Relaxed structures from a DFT study of an interstitial O2 molecule in amorphous In-Ga-Zn oxide (In:Ga:Zn = 1:2:1)

They can include metastable forms and reference structures, such as a clean host or a free molecule. Learned potentials proposed many of the starting structures, and made any amorphous part.

A periodic cell (Ga36In18O101Zn18, charge -2), relaxed in HSE06:
173
Lattice="12.9681 0 0 0 12.9681 0 0 0 12.9681" pbc="T T T"
O 0.061 1.504 0.124
Ga 11.402 8.423 0.133
Ga 1.194 6.309 0.242
O 2.674 7.583 0.283
O 2.258 12.597 0.267
O 11.755 10.245 0.378
O 12.717 4.986 0.468
O 5.237 5.281 0.532
Zn 2.572 3.552 0.623
O 6.847 9.25 0.643
O 12.951 7.694 0.875
O 9.711 8.316 0.883
Ga 8.607 9.884 0.86
O 4.798 11.871 0.944
In 11.11 1.404 0.971
O 3.346 1.847 1.082
O 7.666 3.634 1.183
O 7.313 11.697 1.206
Ga 1.491 1.074 1.3
O 2.291 5.264 1.325
Ga 9.215 6.567 1.264
O 1.789 10.106 1.27
Zn 3.808 6.471 1.434
O 9.093 1.154 1.49
Ga 6.571 5.029 1.762
O 7.499 6.585 1.873
Ga 12.853 4.146 2.089
Ga 0.795 8.854 2.085
Ga 11.285 10.931 2.068
O 1.126 2.739 2.221
O 11.316 3.088 2.234
Zn 6.356 8.182 2.231
In 2.914 11.594 2.199
O 11.655 12.689 2.189
O 6.315 1.41 2.348
Ga 6.049 12.529 2.302
Ga 7.934 2.217 2.389
O 10.434 5.913 2.421
O 9.488 10.614 2.388
Zn 4.426 1.872 2.711
O 1.276 12.851 2.72
O 4.59 7.593 2.789
O 12.281 9.636 2.983
O 4.274 12.946 3.21
O 1.727 7.929 3.361
O 6.182 4.648 3.49
Ga 12.699 0.095 3.814
O 8.759 2.998 3.845
O 3.645 3.219 3.82
O 0.453 4.796 3.77
O 7.313 8.79 3.822
O 3.646 10.349 3.787
Ga 10.627 2.851 3.931
Ga 3.439 8.511 3.911
O 6.623 11.732 3.891
In 1.659 3.039 4.241
Ga 10.65 6.132 4.17
In 8.346 10.636 4.159
Zn 0.72 6.658 4.382
O 11.284 1.252 4.465
Ga 4.814 4.259 4.704
Ga 11.7 9.62 4.748
O 11.837 7.381 4.816
O 0.995 1.174 4.934
O 11.005 4.393 4.937
O 12.019 11.616 4.863
In 4.809 11.844 4.876
In 7.732 4.325 5.104
O 9.075 6.408 5.149
Ga 7.599 7.613 5.141
O 9.9 9.456 5.112
O 6.036 3.211 5.617
O 3.343 8.286 5.737
O 6.725 6.125 5.829
Zn 10.588 12.887 5.82
Ga 2.003 0.279 6.124
O 4.023 5.224 6.072
O 1.665 11.417 6.121
O 8.784 11.546 6.104
O 3.792 0.154 6.262
O 1.516 3.605 6.281
In 12.609 4.513 6.321
O 0.834 6.373 6.361
O 12.598 9.485 6.37
Zn 2.974 10.031 6.521
O 9.338 1.27 6.622
O 7.606 8.707 6.644
O 4.984 10.698 6.657
O 6.175 0.491 6.771
O 8.802 4.158 6.941
Ga 9.168 9.737 6.851
Ga 12.958 11.23 6.876
Zn 2.669 6.936 6.972
Ga 5.447 5.775 7.123
In 12.239 7.589 7.094
In 9.312 6.242 7.29
In 5.593 2.429 7.437
Ga 9.958 2.739 7.398
O 11.818 2.816 7.383
Zn 5.829 9.105 7.393
O 11.604 12.306 7.421
O 11.36 5.655 7.631
In 8.039 12.963 7.605
O 10.184 8.149 7.652
Ga 5.02 12.302 7.674
O 1.248 0.705 7.8
Ga 2.487 3.922 7.802
O 5.252 7.321 8.039
O 6.017 4.457 8.213
O 3.72 2.638 8.341
O 3.247 9.489 8.422
Ga 0.082 1.984 8.501
O 2.753 5.619 8.479
O 2.221 8.466 8.492
O 9.133 10.427 8.57
O 0.838 11.058 8.71
O 7.001 2 8.939
Zn 10.612 11.806 8.936
O 6.561 12.045 8.914
O 3.775 12.097 9.043
O 1.174 3.379 9.071
O 12.601 8.149 9.142
Ga 1.964 12.487 9.07
O 9.702 3.091 9.242
In 7.701 3.988 9.26
Zn 10.714 4.788 9.33
O 8.927 5.771 9.323
O 5.93 9.419 9.444
O 9.211 0.078 9.459
Ga 0.95 9.425 9.515
In 10.41 8.783 9.736
Ga 5.502 7.67 9.837
Zn 4.292 10.448 9.944
O 12.208 1.52 10.105
In 7.675 10.425 10.095
Ga 2.98 5.92 10.273
O 11.257 10.564 10.255
In 6.531 0.611 10.435
In 3.295 2.442 10.417
O 1.944 0.687 10.468
In 10.112 1.538 10.63
Zn 12.675 6.783 10.563
O 3.84 7.501 10.643
O 8.542 8.572 10.564
O 11.93 4.954 10.715
O 4.109 4.565 10.849
Zn 0.614 4.03 10.913
O 6.439 6.584 10.937
Zn 8.422 6.736 11.123
O 1.68 9.582 11.19
O 4.77 1.255 11.271
O 7.13 4.029 11.311
O 1.388 6.054 11.262
Ga 0.377 0.774 11.438
O 11.278 7.763 11.433
O 6.788 11.687 11.545
O 12.918 11.995 11.637
Ga 5.647 5.097 11.697
O 7.974 1.447 11.751
O 1.938 3.081 11.825
Ga 3.132 8.691 11.933
O 4.445 9.988 11.851
Ga 11.168 11.355 11.904
O 10.529 0.168 12.23
O 10.124 2.99 12.279
O 9.286 10.838 12.38
Ga 8.287 3.197 12.477
Zn 11.005 4.783 12.483
O 9.279 5.722 12.585
Zn 1.234 11.003 12.602
Zn 3.962 0.406 12.77
Ga 5.886 10.725 12.921
In 8.5 12.754 12.915
